Relaxed structures: Pm-3m PrCd(110) on Im-3m W(110)

2 cells of PrCd(110) on 6 of W(110), with [1-10] along [1-1-1]; the film is strained by +0.5% and +0.5% in the plane and −0.4% along its normal. The learned potential PET-MAD placed the film on the substrate, for up to three pairs of terminations. DFT then relaxed up to 6 Å on each side of the interface, with the rest of the substrate held and the rest of the film rigid, and the same atoms of each slab alone.

The interface (10 Cd, 10 Pr and 36 W atoms), relaxed in r2SCAN+rVV10:
56
Lattice="-5.4713 0 0 0 -7.7376 0 0 0 38.4" pbc="T T F"
W -4.559 -6.445 6.872
W -1.823 -6.445 6.872
W -5.47 -3.866 6.872
W -2.735 -3.866 6.872
W -3.647 -1.287 6.872
W -0.911 -1.287 6.872
W -5.47 -7.736 9.023
W -2.734 -7.736 9.023
W -3.646 -5.157 9.023
W -0.911 -5.157 9.023
W -4.558 -2.578 9.023
W -1.823 -2.578 9.023
W -4.559 -6.448 11.251
W -1.824 -6.448 11.251
W -2.736 -3.869 11.251
W 0 -3.869 11.251
W -3.647 -1.29 11.251
W -0.912 -1.29 11.251
W -5.468 -7.734 13.482
W -3.649 -5.16 13.483
W -0.915 -5.158 13.486
W -4.562 -2.581 13.479
W -1.826 -2.579 13.478
W -2.734 0 13.483
W -4.565 -6.448 15.723
W -1.825 -6.447 15.719
W -5.467 -3.874 15.725
W -2.75 -3.873 15.719
W -3.654 -1.282 15.727
W -0.901 -1.288 15.72
W -1.808 -2.563 17.817
W -0.051 -7.733 17.941
W -3.609 -5.157 17.932
W -0.898 -5.135 17.942
W -2.788 -0.04 17.915
W -4.554 -2.588 18.012
Cd -4.852 -4.569 20.465
Cd -4.717 -0.93 20.532
Pr -2.059 -6.598 20.555
Pr -2.082 -2.817 20.624
Pr -5.097 -6.613 23.225
Pr -5.073 -2.74 23.256
Cd -2.398 -0.803 23.314
Cd -2.377 -4.71 23.368
Pr -2.302 -6.618 25.991
Cd -5.037 -4.683 25.991
Pr -2.302 -2.749 25.991
Cd -5.037 -0.815 25.991
Pr -5.042 -6.622 28.679
Pr -5.042 -2.753 28.679
Cd -2.304 -4.679 28.935
Cd -2.304 -0.81 28.935
Cd -5.034 -4.683 31.363
Cd -5.034 -0.814 31.363
Pr -2.299 -6.614 31.598
Pr -2.299 -2.745 31.598

The strained slab of Pm-3m PrCd(110) alone (10 Cd and 10 Pr atoms), relaxed in r2SCAN+rVV10:
20
Lattice="-5.4713 0 0 0 -7.7376 0 0 0 25.6" pbc="T T F"
Cd -5.15 -4.55 7.403
Cd -5.15 -0.681 7.403
Pr -2.415 -6.485 7.477
Pr -2.415 -2.616 7.477
Pr -5.155 -6.485 10.054
Cd -2.421 -4.55 10.092
Pr -5.155 -2.616 10.054
Cd -2.421 -0.681 10.092
Pr -2.418 -6.484 12.799
Cd -5.153 -4.55 12.799
Pr -2.418 -2.615 12.799
Cd -5.153 -0.681 12.799
Pr -5.158 -6.489 15.487
Pr -5.158 -2.62 15.487
Cd -2.42 -4.545 15.743
Cd -2.42 -0.677 15.743
Cd -5.15 -4.549 18.171
Cd -5.15 -0.681 18.171
Pr -2.415 -6.481 18.406
Pr -2.415 -2.612 18.406
